Relaxed structures: Si0.46875Ge0.53125/Si0.15625Ge0.84375 on Si(001)

Each layer is strained to the substrate's lattice, and an alloy is one quasirandom cell.

A superlattice of the two layers (Ge68Si28), relaxed in r2SCAN:
96
Lattice="7.682 0 0 0 7.682 0 0 0 34.0933" pbc="T T T"
Ge 3.876 0.037 0.702
Ge 7.645 0.01 0.746
Ge 0.014 3.832 0.744
Ge 3.827 3.805 0.687
Ge 1.933 0.008 2.133
Si 1.938 3.831 2.117
Si 5.747 0.029 2.158
Ge 5.745 3.813 2.164
Ge 1.954 5.726 3.542
Si 5.736 1.892 3.556
Ge 1.948 1.954 3.552
Ge 5.729 5.794 3.557
Si 3.865 1.92 4.95
Ge 7.657 1.92 4.957
Ge 0.004 5.76 4.983
Si 3.839 5.761 4.983
Si 3.816 0.01 6.312
Si 3.872 3.83 6.312
Si 0.027 0.01 6.365
Si 7.652 3.83 6.365
Si 1.937 0.03 7.709
Ge 5.748 0.024 7.712
Ge 1.936 3.812 7.708
Si 5.747 3.815 7.712
Si 1.95 1.894 9.112
Si 5.733 1.948 9.112
Ge 5.731 5.728 9.114
Ge 1.951 5.792 9.115
Ge 0.001 1.921 10.481
Si 3.841 1.924 10.484
Si 3.845 5.759 10.533
Ge 7.678 5.761 10.536
Ge 3.877 0.012 11.899
Ge 3.811 3.83 11.911
Ge 7.644 0.016 11.963
Ge 0.03 3.827 11.965
Ge 1.939 0.002 13.34
Si 5.739 0.031 13.367
Si 1.935 3.836 13.362
Ge 5.748 3.81 13.368
Ge 1.954 1.939 14.771
Si 5.73 1.893 14.768
Ge 1.95 5.74 14.777
Ge 5.733 5.792 14.762
Si 3.868 1.918 16.167
Ge 7.654 1.891 16.164
Si 3.85 5.762 16.191
Ge 7.674 5.789 16.207
Ge 3.846 0.006 17.573
Si 7.677 0.017 17.608
Ge 3.859 3.833 17.571
Ge 7.665 3.824 17.607
Ge 1.899 0.013 19.006
Ge 5.782 0.033 19.031
Ge 1.927 3.829 19.018
Ge 5.755 3.807 19.067
Ge 1.911 5.764 20.446
Ge 1.938 1.919 20.483
Si 5.744 1.912 20.485
Ge 5.772 5.769 20.46
Si 3.865 1.915 21.864
Ge 7.655 1.92 21.907
Ge 0.003 5.762 21.927
Ge 3.838 5.766 21.88
Ge 3.843 0.03 23.295
Si 7.68 0.004 23.313
Ge 3.844 3.81 23.294
Si 7.679 3.836 23.312
Ge 1.896 0.007 24.723
Ge 5.786 0.003 24.727
Ge 1.892 3.834 24.727
Ge 5.79 3.838 24.731
Ge 1.907 1.917 26.184
Ge 5.775 1.918 26.183
Ge 1.91 5.765 26.179
Ge 5.771 5.765 26.178
Ge 3.84 1.921 27.611
Ge 3.844 5.761 27.616
Ge 0 1.894 27.651
Ge 7.677 5.789 27.656
Ge 3.846 0.003 29.064
Si 7.674 0.008 29.076
Ge 3.841 3.839 29.065
Ge 7.68 3.835 29.078
Ge 1.895 0.004 30.482
Ge 5.784 0.032 30.511
Ge 1.923 3.84 30.52
Ge 5.757 3.809 30.527
Ge 1.913 5.775 31.949
Ge 5.767 5.762 31.933
Ge 1.94 1.908 31.961
Si 5.741 1.92 31.956
Si 3.867 1.913 33.346
Ge 7.652 1.921 33.366
Ge 3.848 5.77 33.377
Ge 7.673 5.763 33.399
